Relaxed structures from a DFT study of these cases:
- tetrakis(dimethylamido)hafnium adsorbed on a full inhibitor layer of pivalic acid (bound by tBuCOOH + OH* → C5H9O2* + H2O; 3.3 per nm²) on amorphous HfO2 with 6.7 OH per nm²
- the reaction Hf(NMe2)4 → HfC8H24N4(H)* (in which the surface's O-H bond parts, with what it took from the surface in brackets; Hf(NMe2)4 = tetrakis(dimethylamido)hafnium) at a full inhibitor layer of pivalic acid (bound by tBuCOOH + OH* → C5H9O2* + H2O; 3.3 per nm²) on amorphous HfO2 with 6.7 OH per nm²
- the reaction [C5H9O2]* + Hf(NMe2)4 → NMe2* + [C5H9O2]Hf(NMe2)3* (Hf(NMe2)4 = tetrakis(dimethylamido)hafnium) at a full inhibitor layer of pivalic acid (bound by tBuCOOH + OH* → C5H9O2* + H2O; 3.3 per nm²) on amorphous HfO2 with 6.7 OH per nm²
- the reaction O-H* + Hf(NMe2)4 → O-Hf(NMe2)3* + HNMe2 (Hf(NMe2)4 = tetrakis(dimethylamido)hafnium) at a full inhibitor layer of pivalic acid (bound by tBuCOOH + OH* → C5H9O2* + H2O; 3.3 per nm²) on amorphous HfO2 with 6.7 OH per nm²
- tetrakis(dimethylamido)hafnium adsorbed on a full inhibitor layer of pivalic acid (bound by tBuCOOH + OH* → C5H9O2* + H2O; 3.3 per nm²), less one molecule per cell, on amorphous HfO2 with 6.7 OH per nm²
- the reaction Hf(NMe2)4 → HfC8H24N4(H)* (in which the surface's O-H bond parts, with what it took from the surface in brackets; Hf(NMe2)4 = tetrakis(dimethylamido)hafnium) at a full inhibitor layer of pivalic acid (bound by tBuCOOH + OH* → C5H9O2* + H2O; 3.3 per nm²), less one molecule per cell, on amorphous HfO2 with 6.7 OH per nm²
- the reaction [C5H9O2]* + Hf(NMe2)4 → NMe2* + [C5H9O2]Hf(NMe2)3* (Hf(NMe2)4 = tetrakis(dimethylamido)hafnium) at a full inhibitor layer of pivalic acid (bound by tBuCOOH + OH* → C5H9O2* + H2O; 3.3 per nm²), less one molecule per cell, on amorphous HfO2 with 6.7 OH per nm²
- the reaction O-H* + Hf(NMe2)4 → O-Hf(NMe2)3* + HNMe2 (Hf(NMe2)4 = tetrakis(dimethylamido)hafnium) at a full inhibitor layer of pivalic acid (bound by tBuCOOH + OH* → C5H9O2* + H2O; 3.3 per nm²), less one molecule per cell, on amorphous HfO2 with 6.7 OH per nm²

They can include metastable forms and reference structures, such as a clean host or a free molecule. Learned potentials proposed many of the starting structures, and made any amorphous part.

A slab (C23H62Hf29N4O66), relaxed in r2SCAN+rVV10 with the first 49 atoms held:
184
Lattice="11.0452 0 0 -0.3012 10.8186 0 0 0 32.5" pbc="T T F"
H 3.936 6.808 6
O 4.147 7.473 6.655
H 0.503 1.544 7.021
H 2.618 3.776 7.005
O 1.034 0.885 7.479
O 1.971 3.436 7.627
H 6.892 8.544 7.691
O 1.544 9.102 7.869
O 9.528 8.735 8.066
Hf 3.057 7.979 8.209
H 4.377 10.627 8.22
O 2.018 6.307 8.3
O 4.565 9.685 8.312
O 6.901 8.257 8.61
Hf -0.088 9.996 8.559
O 10.165 4.413 8.75
Hf 2.333 1.742 8.914
O 4.261 1.958 8.916
Hf 1.026 4.792 8.981
H 6.879 6.044 8.958
O 9.872 0.572 9.287
O 6.962 5.309 9.578
O 7.571 2.533 9.751
Hf 8.725 8.243 9.782
O 1.72 0.124 9.932
Hf 5.617 9.168 10.042
O 1.548 3.061 10.13
Hf 8.717 4.309 10.109
O 3.958 7.954 10.117
Hf 5.618 2.347 10.356
O 9.403 6.454 10.389
O 10.53 9.066 10.431
O 5.564 0.263 10.567
Hf 8.797 1.012 10.78
O 7.66 9.826 10.836
O 0.983 5.385 10.872
O 5.046 4.194 10.951
O 6.887 7.56 10.973
O 9.74 2.813 11.216
Hf 6.206 5.764 11.69
O 1.466 8.172 11.661
Hf 0.733 10.249 11.7
Hf -0.152 6.857 11.828
Hf 0.517 3.438 11.92
O 7.726 4.499 11.956
O 4.279 2.079 12.061
O 6.846 1.814 12.203
Hf 3.387 7.977 12.179
O 5.192 9.052 12.168
O 9.999 0.183 12.257
O 1.035 1.496 12.379
O 4.181 6.147 12.355
O 10.27 5.021 12.597
O 2.819 10.188 12.609
Hf 5.121 0.305 12.679
Hf 7.371 8.701 12.744
Hf 4.038 3.954 12.795
O 9.409 8.12 12.762
O 2.058 4.09 13.145
O 6.821 6.875 13.458
O 6.647 10.464 13.517
Hf 7.466 3.196 13.569
O 5.795 4.387 13.596
O 0.463 9.917 13.728
O 0.391 6.83 13.875
Hf 10.804 1.067 14.008
O 8.874 1.768 14.237
O -0.022 3.137 14.209
O 2.978 8.09 14.252
O 3.855 2.802 14.594
Hf 10.234 5.129 14.585
O 4.402 0.18 14.698
Hf 10.135 8.625 14.713
O 8.272 4.727 14.846
O 7.933 8.774 14.83
Hf 2.253 10.053 14.765
H 5.503 5.376 14.949
O 6.567 1.973 15.008
Hf 7.895 0.203 15.133
Hf 1.909 3.335 15.074
O 1.605 1.185 15.166
O 3.193 5.192 15.268
Hf 7.498 6.719 15.392
Hf 1.849 6.81 15.358
O 9.608 10.545 15.389
O 9.53 6.858 15.565
O 0.767 4.991 15.826
O 5.649 5.849 15.821
O 0.866 8.555 15.828
Hf 4.865 1.747 15.944
O 6.596 0.179 16.724
H 6.445 3.754 16.938
O 2.824 9.846 16.907
O 2.976 3.224 16.951
Hf 4.143 5.072 17.023
O 5.535 3.473 17.099
O 6.993 7.946 17.137
O 2.856 6.768 17.211
H 6.143 10.151 17.167
H 9.303 3.068 17.45
O 7.823 5.967 17.563
O 4.037 0.881 17.724
H 10.888 2.303 17.695
H 2.736 2.881 17.817
H 2.911 7.537 17.785
C 3.053 10.641 17.853
C 7.561 7.135 17.955
C 9.94 2.563 18.197
H 10.392 5.158 18.224
H 0.814 0.206 18.324
H 9.41 9.049 18.285
H 9.453 1.614 18.462
H 0.859 4.334 18.618
H 10.115 7.458 18.622
H 1.352 8.617 18.58
H 7.249 2.48 18.863
O 4.967 6.173 18.899
C 10.905 4.582 19.008
C 9.448 8.23 19.01
H 1.695 1.527 19.125
O 3.515 4.559 19.089
C 1.441 0.464 19.181
H 7.254 9.688 19.161
C 2.406 10.407 19.212
H 6.487 0.958 19.339
C 8.041 7.664 19.284
N 10.154 3.397 19.365
C 1.997 8.951 19.395
H 2.879 8.306 19.464
C 4.217 5.469 19.64
C 6.726 1.975 19.676
H 6.076 8.486 19.714
H 5.774 2.502 19.822
C 7.122 8.788 19.766
H -0.005 5.237 19.872
H 8.836 5.762 19.941
H 9.868 8.62 19.941
H 0.858 0.327 20.094
C 3.643 0.028 20.337
H 3.87 1.091 20.27
C 8.136 6.518 20.286
H 1.449 8.841 20.334
H 4.286 10.297 20.3
H 7.17 6.029 20.412
H 7.36 9.042 20.802
N 7.534 1.976 20.876
Hf 9.375 2.748 21.146
C 4.107 5.635 21.147
H 2.048 6.356 21.089
H 2.204 4.597 21.172
H 4.2 7.81 21.178
H 8.472 6.894 21.256
H 2.872 10.648 21.303
H 4.383 3.507 21.489
H 5.904 4.415 21.461
C 2.626 5.537 21.526
H 5.753 7.026 21.464
C 4.685 6.953 21.648
H 8.955 10.432 21.598
H 6.669 0.254 21.752
C 4.858 4.448 21.773
H 10.663 10.004 21.787
N 10.506 1.245 21.996
C 6.891 1.305 21.988
H 0.199 4.774 22.058
C 9.863 10.672 22.155
H 1.537 0.983 22.339
H 5.941 1.786 22.264
N 9.277 4.226 22.54
H 0.94 2.625 22.586
H 2.524 5.588 22.612
H 10.242 6.114 22.603
C 0.678 1.568 22.706
H 4.52 7.025 22.725
C 10.448 5.043 22.757
H 7.537 1.312 22.874
H 4.828 4.537 22.862
H 9.697 10.402 23.212
H 7.366 3.876 23.326
H 7.85 5.578 23.323
C 8.215 4.548 23.463
H 0.592 1.374 23.787
H 10.853 4.927 23.775
H 8.549 4.463 24.509

A slab (C23H62Hf29N4O66), relaxed in r2SCAN+rVV10 with the first 49 atoms held:
184
Lattice="11.0452 0 0 -0.3012 10.8186 0 0 0 32.5" pbc="T T F"
H 3.936 6.808 6
O 4.147 7.473 6.655
H 0.503 1.544 7.021
H 2.618 3.776 7.005
O 1.034 0.885 7.479
O 1.971 3.436 7.627
H 6.892 8.544 7.691
O 1.544 9.102 7.869
O 9.528 8.735 8.066
Hf 3.057 7.979 8.209
H 4.377 10.627 8.22
O 2.018 6.307 8.3
O 4.565 9.685 8.312
O 6.901 8.257 8.61
Hf -0.088 9.996 8.559
O 10.165 4.413 8.75
Hf 2.333 1.742 8.914
O 4.261 1.958 8.916
Hf 1.026 4.792 8.981
H 6.879 6.044 8.958
O 9.872 0.572 9.287
O 6.962 5.309 9.578
O 7.571 2.533 9.751
Hf 8.725 8.243 9.782
O 1.72 0.124 9.932
Hf 5.617 9.168 10.042
O 1.548 3.061 10.13
Hf 8.717 4.309 10.109
O 3.958 7.954 10.117
Hf 5.618 2.347 10.356
O 9.403 6.454 10.389
O 10.53 9.066 10.431
O 5.564 0.263 10.567
Hf 8.797 1.012 10.78
O 7.66 9.826 10.836
O 0.983 5.385 10.872
O 5.046 4.194 10.951
O 6.887 7.56 10.973
O 9.74 2.813 11.216
Hf 6.206 5.764 11.69
O 1.466 8.172 11.661
Hf 0.733 10.249 11.7
Hf -0.152 6.857 11.828
Hf 0.517 3.438 11.92
O 7.726 4.499 11.956
O 4.279 2.079 12.061
O 6.846 1.814 12.203
Hf 3.387 7.977 12.179
O 5.192 9.052 12.168
O 10.008 0.184 12.245
O 1.039 1.499 12.383
O 4.181 6.154 12.368
O 10.273 5.024 12.588
O 2.822 10.189 12.627
Hf 5.117 0.312 12.687
Hf 4.045 3.966 12.793
O 9.392 8.117 12.777
Hf 7.354 8.687 12.763
O 2.05 4.111 13.153
O 6.781 6.867 13.466
O 6.643 10.455 13.535
Hf 7.449 3.199 13.56
O 5.799 4.364 13.577
O 0.459 9.912 13.728
O 0.391 6.834 13.875
Hf 10.791 1.059 13.999
O 8.868 1.761 14.249
O -0.028 3.135 14.209
O 2.988 8.091 14.269
O 3.834 2.818 14.564
Hf 10.247 5.123 14.573
O 4.39 0.215 14.721
Hf 10.112 8.609 14.722
O 8.28 4.741 14.779
Hf 2.245 10.074 14.776
O 7.888 8.718 14.879
O 6.562 1.969 15.006
Hf 1.905 3.336 15.063
H 4.987 6.455 15.127
Hf 7.878 0.209 15.151
O 1.593 1.188 15.167
O 3.213 5.248 15.277
O 9.581 10.52 15.347
Hf 7.489 6.643 15.39
Hf 1.827 6.834 15.372
O 9.544 6.827 15.567
O 0.78 4.991 15.837
O 0.861 8.584 15.831
Hf 4.853 1.821 15.934
O 5.474 6.382 15.967
O 6.604 0.225 16.769
O 3.035 3.221 16.905
O 5.549 3.634 17.001
H 6.476 3.917 16.986
Hf 4.107 5.141 17.047
O 2.842 9.834 16.964
O 2.82 6.863 17.242
O 7.731 5.468 17.323
H 6.152 10.249 17.292
O 7.604 7.644 17.413
H 9.3 1.324 17.508
H 2.973 7.745 17.601
O 4.039 0.919 17.681
H 0.06 2.953 17.707
H 2.757 2.903 17.77
C 8.026 6.557 17.914
C 3.185 10.619 17.885
H 10.11 10.814 17.878
H 1.178 1.632 18.069
H 10.537 5.414 18.166
H 10.299 7.999 18.21
C 9.759 0.752 18.336
C 0.469 2.341 18.53
H 7.519 2.575 18.767
H 8.945 0.227 18.853
H 1.681 8.503 18.873
H 9.342 4.416 19.011
O 3.257 4.627 19.006
C 9.893 5.357 19.048
O 4.931 6.024 19.032
C 8.947 6.556 19.118
C 9.749 7.855 19.144
H 4.35 8.481 19.115
N 10.473 1.641 19.232
H 1.011 3.018 19.196
H 0.834 10.006 19.212
H 9.107 8.723 19.302
C 2.987 10.209 19.34
C 1.701 9.401 19.489
H 6.061 1.998 19.578
H 5.139 9.993 19.602
C 6.928 2.667 19.68
H 6.542 3.697 19.719
C 4.047 5.38 19.668
C 4.234 9.388 19.714
H 10.533 5.346 19.935
H 2.334 1.218 20.045
H 10.474 7.808 19.96
H 4.098 1.249 20.147
C 3.219 0.615 20.255
H 7.285 7.23 20.348
H 7.57 5.487 20.407
C 8.059 6.461 20.361
H 1.575 9.104 20.531
N 7.732 2.343 20.834
H 1.697 5.782 20.822
H 4.164 9.09 20.763
H 2.619 7.282 21.008
Hf 9.622 1.688 21.084
C 3.827 5.475 21.166
H 3.161 0.281 21.295
H 2.743 3.594 21.312
H 8.668 6.593 21.259
C 2.518 6.257 21.362
H 5.167 7.163 21.432
H 4.495 3.42 21.46
C 3.646 4.055 21.714
H 5.894 5.608 21.82
H 7.941 8.928 21.846
C 4.972 6.187 21.874
H 10.393 8.904 21.894
H 0.225 10.432 21.942
N 9.179 10.64 21.913
H 9.28 4.517 22.046
H 7.089 10.473 21.976
H 6.132 1.848 22.139
C 7.029 2.486 22.092
H 6.709 3.522 22.275
C 7.98 9.929 22.298
C 10.371 9.923 22.307
N 10.601 2.922 22.388
H 2.271 6.283 22.427
H 10.884 5.011 22.605
C 10.102 4.243 22.71
H 3.565 4.096 22.803
H 7.673 2.195 22.934
H 4.718 6.324 22.927
H 0.992 1.536 23.061
C 0.58 2.513 23.326
H 1.415 3.226 23.344
H 7.916 9.792 23.39
H 10.461 9.835 23.402
H 9.732 4.299 23.747
H 0.19 2.443 24.353

A slab (C23H62Hf29N4O66), relaxed in r2SCAN+rVV10 with the first 49 atoms held:
184
Lattice="11.0452 0 0 -0.3012 10.8186 0 0 0 32.5" pbc="T T F"
H 3.936 6.808 6
O 4.147 7.473 6.655
H 0.503 1.544 7.021
H 2.618 3.776 7.005
O 1.034 0.885 7.479
O 1.971 3.436 7.627
H 6.892 8.544 7.691
O 1.544 9.102 7.869
O 9.528 8.735 8.066
Hf 3.057 7.979 8.209
H 4.377 10.627 8.22
O 2.018 6.307 8.3
O 4.565 9.685 8.312
O 6.901 8.257 8.61
Hf -0.088 9.996 8.559
O 10.165 4.413 8.75
Hf 2.333 1.742 8.914
O 4.261 1.958 8.916
Hf 1.026 4.792 8.981
H 6.879 6.044 8.958
O 9.872 0.572 9.287
O 6.962 5.309 9.578
O 7.571 2.533 9.751
Hf 8.725 8.243 9.782
O 1.72 0.124 9.932
Hf 5.617 9.168 10.042
O 1.548 3.061 10.13
Hf 8.717 4.309 10.109
O 3.958 7.954 10.117
Hf 5.618 2.347 10.356
O 9.403 6.454 10.389
O 10.53 9.066 10.431
O 5.564 0.263 10.567
Hf 8.797 1.012 10.78
O 7.66 9.826 10.836
O 0.983 5.385 10.872
O 5.046 4.194 10.951
O 6.887 7.56 10.973
O 9.74 2.813 11.216
Hf 6.206 5.764 11.69
O 1.466 8.172 11.661
Hf 0.733 10.249 11.7
Hf -0.152 6.857 11.828
Hf 0.517 3.438 11.92
O 7.726 4.499 11.956
O 4.279 2.079 12.061
O 6.846 1.814 12.203
Hf 3.387 7.977 12.179
O 5.192 9.052 12.168
O 10.003 0.182 12.253
O 1.036 1.498 12.382
O 4.184 6.151 12.373
O 10.271 5.023 12.597
O 2.821 10.185 12.611
Hf 5.128 0.311 12.677
Hf 7.364 8.699 12.748
Hf 4.046 3.955 12.8
O 9.401 8.114 12.762
O 2.055 4.1 13.155
O 6.792 6.875 13.459
O 6.648 10.465 13.525
Hf 7.455 3.203 13.564
O 5.801 4.366 13.576
O 0.459 9.917 13.729
O 0.384 6.835 13.882
Hf 10.798 1.065 14.007
O 8.871 1.759 14.241
O -0.028 3.138 14.214
O 2.974 8.09 14.262
O 3.845 2.82 14.601
Hf 10.234 5.13 14.584
O 4.399 0.217 14.687
Hf 10.119 8.618 14.716
Hf 2.258 10.064 14.749
O 8.267 4.735 14.838
O 7.918 8.754 14.83
O 6.575 1.977 15.017
H 5.072 6.09 15.034
Hf 7.891 0.205 15.143
Hf 1.905 3.341 15.075
O 1.599 1.194 15.169
O 3.201 5.231 15.292
Hf 7.488 6.686 15.381
Hf 1.824 6.827 15.38
O 9.598 10.535 15.384
O 9.527 6.849 15.576
O 0.763 4.995 15.831
O 0.849 8.57 15.836
Hf 4.875 1.777 15.939
O 5.504 6.191 15.902
O 6.575 0.202 16.735
H 6.459 3.842 16.936
O 2.856 9.865 16.865
O 2.959 3.263 16.965
O 5.538 3.569 17.048
Hf 4.109 5.111 17.07
O 7.27 7.895 17.214
H 6.104 10.202 17.216
O 2.761 6.763 17.274
H 8.6 2.709 17.529
O 7.706 5.771 17.485
H 10.014 1.638 17.573
O 3.997 0.921 17.706
H 0.326 10.583 17.721
H 2.726 2.908 17.829
H 2.847 7.537 17.836
C 2.959 10.714 17.789
C 7.647 6.94 17.969
H 10.098 4.532 18.145
C 9.208 2.065 18.19
H 1.124 1.369 18.283
H 0.448 3.472 18.338
H 8.568 1.237 18.515
C 1.028 0.32 18.572
H 9.729 8.542 18.56
H 1.375 8.564 18.588
H 10.196 6.842 18.735
C 10.606 3.867 18.861
O 4.887 6.22 18.95
C 2.083 10.565 19.019
O 3.489 4.559 19.132
H 6.177 1.296 19.203
C 9.623 7.654 19.189
N 9.728 2.814 19.321
H 7.576 9.366 19.344
H 0.323 0.275 19.403
H 6.809 2.94 19.375
C 8.14 7.266 19.356
C 1.914 9.091 19.377
H 2.887 8.616 19.548
H -0.083 4.484 19.691
C 4.136 5.509 19.683
H 8.609 5.211 19.849
H 6.277 8.269 19.825
C 6.333 2.117 19.918
C 7.347 8.455 19.903
H 3.035 1.598 19.96
C 2.927 0.54 20.204
H 5.341 2.466 20.231
H 10.05 7.872 20.172
H 6.997 5.713 20.349
C 8.033 6.042 20.256
H 1.338 8.999 20.299
H 3.905 0.169 20.517
H 9.373 10.315 20.676
H 1.987 6.707 20.856
H 2.236 0.452 21.046
H 1.913 4.952 21.04
H 7.599 8.623 20.952
N 7.143 1.703 21.052
H 4.316 7.889 21.111
Hf 9.044 2.376 21.217
C 3.926 5.747 21.171
H 8.417 6.278 21.25
H 5.942 10.615 21.225
C 2.41 5.854 21.392
H -0.145 10.05 21.535
H 3.917 3.618 21.628
H 5.707 6.921 21.6
H 5.521 4.36 21.744
C 4.624 7.006 21.672
C 9.854 10.378 21.657
C 6.498 0.676 21.838
C 4.456 4.518 21.927
H 0.112 3.944 21.963
N 10.06 0.891 22.202
H 10.461 5.544 22.248
H 5.561 1.04 22.287
H 9.362 9.637 22.309
N 9.138 3.9 22.542
H 2.205 5.982 22.458
H 7.154 0.343 22.646
C 10.451 4.499 22.599
H 4.365 7.164 22.721
H 4.314 4.67 22.999
H 8.039 5.538 23.315
H 0.742 0.739 23.42
H 7.249 3.956 23.423
C 10.711 0.972 23.49
C 8.212 4.464 23.491
H 10.867 4.482 23.618
H 10.608 1.973 23.913
H 10.277 0.257 24.207
H 8.582 4.363 24.523

A slab (C15H38Hf28O66), relaxed in r2SCAN+rVV10 with the first 49 atoms held:
147
Lattice="11.0452 0 0 -0.3012 10.8186 0 0 0 30" pbc="T T F"
H 3.936 6.808 6
O 4.147 7.473 6.655
H 0.503 1.544 7.021
H 2.618 3.776 7.005
O 1.034 0.885 7.479
O 1.971 3.436 7.627
H 6.892 8.544 7.691
O 1.544 9.102 7.87
O 9.528 8.735 8.066
Hf 3.057 7.979 8.209
H 4.377 10.627 8.22
O 2.018 6.307 8.3
O 4.565 9.685 8.312
O 6.901 8.257 8.61
Hf -0.088 9.996 8.559
O 10.165 4.413 8.75
Hf 2.333 1.742 8.914
O 4.261 1.958 8.916
Hf 1.026 4.792 8.981
H 6.879 6.044 8.958
O 9.872 0.572 9.287
O 6.962 5.309 9.578
O 7.571 2.533 9.751
Hf 8.725 8.243 9.782
O 1.72 0.124 9.932
Hf 5.617 9.168 10.042
O 1.548 3.061 10.13
Hf 8.717 4.309 10.109
O 3.958 7.954 10.117
Hf 5.618 2.347 10.356
O 9.403 6.454 10.389
O 10.53 9.066 10.431
O 5.564 0.263 10.567
Hf 8.797 1.012 10.78
O 7.66 9.826 10.836
O 0.983 5.385 10.872
O 5.046 4.194 10.951
O 6.887 7.56 10.973
O 9.74 2.813 11.216
Hf 6.206 5.764 11.69
O 1.466 8.172 11.661
Hf 0.733 10.249 11.7
Hf -0.152 6.857 11.828
Hf 0.517 3.438 11.92
O 7.726 4.499 11.956
O 4.279 2.079 12.061
O 6.846 1.814 12.203
Hf 3.387 7.977 12.179
O 5.192 9.052 12.168
O 10.001 0.183 12.253
O 1.035 1.495 12.38
O 4.183 6.154 12.374
O 10.271 5.023 12.586
O 2.821 10.188 12.616
Hf 5.127 0.314 12.683
Hf 4.05 3.959 12.801
O 9.396 8.116 12.773
Hf 7.36 8.691 12.757
O 2.057 4.1 13.153
O 6.788 6.87 13.461
O 6.647 10.458 13.53
Hf 7.453 3.201 13.56
O 5.804 4.367 13.577
O 0.455 9.915 13.731
O 0.394 6.828 13.874
Hf 10.794 1.063 14.004
O -0.027 3.137 14.202
O 8.868 1.758 14.252
O 2.973 8.096 14.27
O 3.846 2.823 14.601
Hf 10.245 5.125 14.571
O 4.395 0.217 14.703
Hf 10.112 8.616 14.723
O 8.279 4.736 14.793
Hf 2.252 10.07 14.755
O 7.899 8.736 14.865
O 6.56 1.969 14.993
Hf 7.884 0.205 15.149
Hf 1.908 3.34 15.07
H 5.019 6.313 15.071
O 1.593 1.199 15.165
O 3.209 5.249 15.28
Hf 7.497 6.651 15.384
Hf 1.82 6.83 15.382
O 9.589 10.533 15.381
O 9.538 6.833 15.56
O 0.768 4.988 15.835
O 0.838 8.565 15.839
Hf 4.877 1.791 15.948
O 5.485 6.312 15.927
O 6.591 0.261 16.76
O 2.777 9.917 16.893
O 2.973 3.268 16.953
O 5.545 3.592 17.037
H 6.475 3.864 17.013
Hf 4.123 5.13 17.05
O 2.779 6.79 17.269
H 6.129 10.317 17.325
O 7.721 5.541 17.363
O 7.518 7.714 17.356
O 4.011 0.933 17.725
H 2.729 2.943 17.825
H 2.864 7.566 17.828
H 0.276 10.568 17.802
C 2.924 10.765 17.811
C 7.871 6.654 17.959
H 0.996 1.381 18.343
H 10.331 7.639 18.297
H 10.401 5.874 18.354
C 0.968 0.33 18.641
H 1.443 8.6 18.698
O 4.98 6.17 18.919
C 10.102 6.765 18.911
O 3.462 4.615 19.1
C 2.061 10.643 19.061
C 8.606 6.726 19.279
H 8.524 8.885 19.447
H 0.284 0.237 19.488
C 1.947 9.176 19.474
H 8.654 4.581 19.59
C 4.205 5.489 19.655
H 2.932 8.744 19.678
H 10.695 6.818 19.828
H 2.98 1.725 19.927
C 8.227 8.007 20.021
C 8.311 5.477 20.107
C 2.918 0.671 20.203
H 7.15 8.063 20.183
H 7.24 5.373 20.282
H 1.353 9.097 20.388
H 3.921 0.345 20.488
H 2.219 6.769 21.027
H 8.73 8.037 20.99
H 2.266 0.582 21.074
H 8.82 5.54 21.072
H 4.617 7.782 21.137
H 2.021 5.018 21.159
C 4.099 5.67 21.159
H 4.017 3.518 21.476
C 2.614 5.867 21.498
H 5.978 6.714 21.473
H 5.651 4.191 21.579
C 4.914 6.862 21.644
C 4.601 4.374 21.814
H 2.501 5.969 22.58
H 4.757 6.996 22.717
H 4.505 4.457 22.898

A slab (C15H38Hf28O66), relaxed in r2SCAN+rVV10 with the first 49 atoms held:
147
Lattice="11.0452 0 0 -0.3012 10.8186 0 0 0 30" pbc="T T F"
H 3.936 6.808 6
O 4.147 7.473 6.655
H 0.503 1.544 7.021
H 2.618 3.776 7.005
O 1.034 0.885 7.479
O 1.971 3.436 7.627
H 6.892 8.544 7.691
O 1.544 9.102 7.87
O 9.528 8.735 8.066
Hf 3.057 7.979 8.209
H 4.377 10.627 8.22
O 2.018 6.307 8.3
O 4.565 9.685 8.312
O 6.901 8.257 8.61
Hf -0.088 9.996 8.559
O 10.165 4.413 8.75
Hf 2.333 1.742 8.914
O 4.261 1.958 8.916
Hf 1.026 4.792 8.981
H 6.879 6.044 8.958
O 9.872 0.572 9.287
O 6.962 5.309 9.578
O 7.571 2.533 9.751
Hf 8.725 8.243 9.782
O 1.72 0.124 9.932
Hf 5.617 9.168 10.042
O 1.548 3.061 10.13
Hf 8.717 4.309 10.109
O 3.958 7.954 10.117
Hf 5.618 2.347 10.356
O 9.403 6.454 10.389
O 10.53 9.066 10.431
O 5.564 0.263 10.567
Hf 8.797 1.012 10.78
O 7.66 9.826 10.836
O 0.983 5.385 10.872
O 5.046 4.194 10.951
O 6.887 7.56 10.973
O 9.74 2.813 11.216
Hf 6.206 5.764 11.69
O 1.466 8.172 11.661
Hf 0.733 10.249 11.7
Hf -0.152 6.857 11.828
Hf 0.517 3.438 11.92
O 7.726 4.499 11.956
O 4.279 2.079 12.061
O 6.846 1.814 12.203
Hf 3.387 7.977 12.179
O 5.192 9.052 12.168
O 10.002 0.184 12.252
O 1.036 1.497 12.382
O 4.182 6.153 12.372
O 10.274 5.022 12.587
O 2.82 10.187 12.622
Hf 5.127 0.314 12.685
Hf 4.048 3.962 12.799
O 9.394 8.117 12.777
Hf 7.359 8.69 12.759
O 2.055 4.103 13.156
O 6.785 6.87 13.462
O 6.648 10.457 13.53
Hf 7.453 3.201 13.559
O 5.802 4.365 13.578
O 0.454 9.916 13.729
O 0.393 6.829 13.874
Hf 10.793 1.062 14.004
O -0.024 3.136 14.211
O 8.869 1.759 14.25
O 2.981 8.09 14.268
O 3.842 2.823 14.592
Hf 10.249 5.126 14.572
O 4.394 0.214 14.71
Hf 10.112 8.617 14.727
O 8.282 4.738 14.782
Hf 2.25 10.07 14.758
O 7.894 8.733 14.874
O 6.561 1.967 14.992
Hf 7.884 0.206 15.149
Hf 1.908 3.34 15.073
H 5.004 6.375 15.087
O 1.598 1.192 15.17
O 3.207 5.246 15.285
Hf 7.497 6.644 15.384
Hf 1.821 6.832 15.379
O 9.588 10.533 15.376
O 9.539 6.832 15.563
O 0.772 4.993 15.841
O 0.849 8.575 15.827
Hf 4.871 1.804 15.941
O 5.477 6.344 15.938
O 6.601 0.26 16.767
O 2.825 9.831 16.921
O 2.982 3.26 16.951
O 5.541 3.607 17.03
H 6.47 3.885 17.019
Hf 4.118 5.143 17.052
O 7.703 5.493 17.331
O 2.81 6.846 17.26
H 6.145 10.31 17.326
O 7.542 7.667 17.385
H 2.996 7.717 17.627
O 4.008 0.906 17.674
H 2.731 2.927 17.818
C 3.042 10.662 17.838
C 7.87 6.586 17.96
H 10.407 5.794 18.342
H 10.317 7.558 18.329
H 0.509 9.929 18.604
H 1.511 8.505 18.781
O 4.994 6.148 18.95
C 10.096 6.667 18.92
O 3.419 4.645 19.083
C 1.3 9.484 19.209
C 2.533 10.384 19.247
C 8.6 6.599 19.283
H 1.671 1.394 19.433
H 8.688 4.444 19.497
H 8.488 8.746 19.548
H 3.986 8.762 19.494
C 4.186 5.483 19.663
H 10.687 6.706 19.839
C 2.496 0.887 19.942
H 3.355 1.557 19.964
C 8.317 5.307 20.049
C 3.693 9.695 19.985
H 4.567 10.348 20.031
C 8.207 7.839 20.084
H 7.246 5.17 20.203
H 0.923 9.337 20.224
H 7.131 7.868 20.256
H 2.443 7.127 20.917
H 2.179 0.691 20.968
H 8.813 5.337 21.022
H 1.875 5.455 21.008
H 3.387 9.459 21.007
H 8.717 7.834 21.05
C 4.038 5.654 21.164
H 4.997 7.603 21.24
H 3.461 3.575 21.44
C 2.605 6.162 21.401
H 5.197 3.866 21.628
H 6.068 6.264 21.643
C 5.049 6.636 21.739
C 4.203 4.276 21.819
H 2.438 6.285 22.474
H 4.842 6.786 22.801
H 4.076 4.372 22.899
